Relaxed structures: P42/nmc ZrO2(101) on P-3m1 PtS2(0001)

1 cell of ZrO2(101) on 2 of PtS2(0001), with [010] along [11-20]; the film is strained by −1.1% and −2.6% in the plane and +3.3% along its normal. The learned potential PET-MAD placed the film on the substrate, for up to three pairs of terminations. DFT then relaxed up to 6 Å on each side of the interface, with the rest of the substrate held and the rest of the film rigid, and the same atoms of each slab alone.

The interface (28 O, 10 Pt, 20 S and 14 Zr atoms), relaxed in r2SCAN+rVV10:
72
Lattice="3.5561 0 0 0 6.1594 0 0 0 60.48" pbc="T T F"
S 1.774 1.02 7.808
S 3.552 4.1 7.808
Pt 1.774 3.072 9.044
Pt 3.552 6.152 9.044
S 3.552 2.048 10.257
S 1.774 5.128 10.257
S 1.778 1.027 12.891
S 0 4.106 12.891
Pt 0 0 14.116
Pt 1.778 3.08 14.116
S 0 2.053 15.341
S 1.778 5.133 15.341
S 1.778 1.027 17.984
S 0 4.106 17.984
Pt 0 0 19.21
Pt 1.778 3.08 19.21
S 0 2.053 20.435
S 1.778 5.133 20.435
S 1.778 1.027 23.078
S 0 4.106 23.078
Pt 0 0 24.303
Pt 1.778 3.08 24.303
S 0 2.053 25.528
S 1.778 5.133 25.528
S 1.78 1.032 28.199
S 0 4.092 28.202
Pt 0.002 -0.001 29.418
Pt 1.779 3.073 29.437
S 0 2.037 30.628
S 1.78 5.143 30.64
O 0.002 3.992 32.733
O 1.779 1.183 32.954
Zr 0.001 2.116 33.628
Zr 1.778 5.176 33.609
O 0 6.02 34.27
O 1.779 3.298 34.503
O 0.001 1.952 35.716
O 1.778 5.401 35.961
Zr 0 0.084 36.636
Zr 1.778 3.194 36.573
O 0 4.027 37.225
O 1.779 1.335 37.508
O 0.001 6.099 38.725
O 1.778 3.455 39.046
Zr 1.78 1.226 39.581
Zr 3.555 4.259 39.709
O 0.001 2.024 40.253
O 1.778 5.545 40.566
O 0.001 4.107 41.78
O 1.778 1.463 42.1
Zr 1.78 5.394 42.635
Zr 3.555 2.267 42.763
O 0.001 0.032 43.308
O 1.778 3.553 43.62
O 0.001 2.115 44.834
O 1.778 5.631 45.155
Zr 1.78 3.402 45.69
Zr 3.555 0.275 45.818
O 0.001 4.199 46.362
O 1.778 1.561 46.674
O 0 0.167 47.885
O 1.779 3.635 48.175
Zr 1.783 1.409 48.767
Zr 0 4.474 48.812
O 0.006 2.256 49.434
O 1.774 5.71 49.685
O 3.549 4.367 50.874
O 1.786 1.651 51.099
Zr 0.021 2.496 51.737
Zr 1.776 5.532 51.787
O 0.002 0.318 52.477
O 1.76 3.664 52.668

The strained slab of P42/nmc ZrO2(101) alone (28 O and 14 Zr atoms), relaxed in r2SCAN+rVV10:
42
Lattice="3.5561 0 0 0 6.1594 0 0 0 33.6" pbc="T T F"
O 3.517 4.006 6.839
O 1.78 1.188 7.022
Zr 3.554 2.14 7.714
Zr 1.821 5.182 7.76
O 0.014 6.034 8.399
O 1.759 3.295 8.614
O 3.544 1.965 9.817
O 1.788 5.401 10.058
Zr 0.01 0.097 10.734
Zr 1.781 3.196 10.68
O 0.002 4.035 11.33
O 1.773 1.334 11.609
O 0 6.105 12.828
O 1.778 3.461 13.148
Zr 1.779 1.233 13.683
Zr 3.555 4.265 13.811
O 0 2.03 14.355
O 1.777 5.551 14.668
O 0 4.114 15.882
O 1.778 1.469 16.203
Zr 1.779 5.4 16.738
Zr 3.555 2.273 16.865
O 0 0.038 17.41
O 1.777 3.559 17.722
O 0 2.122 18.936
O 1.778 5.637 19.257
Zr 1.779 3.408 19.792
Zr 3.555 0.281 19.92
O 0 4.206 20.464
O 1.777 1.567 20.776
O 3.555 0.173 21.988
O 1.779 3.641 22.277
Zr 1.782 1.415 22.869
Zr 3.555 4.48 22.914
O 0.005 2.262 23.537
O 1.773 5.717 23.787
O 3.548 4.373 24.976
O 1.785 1.657 25.201
Zr 0.02 2.503 25.839
Zr 1.775 5.538 25.889
O 0.001 0.325 26.58
O 1.759 3.671 26.77
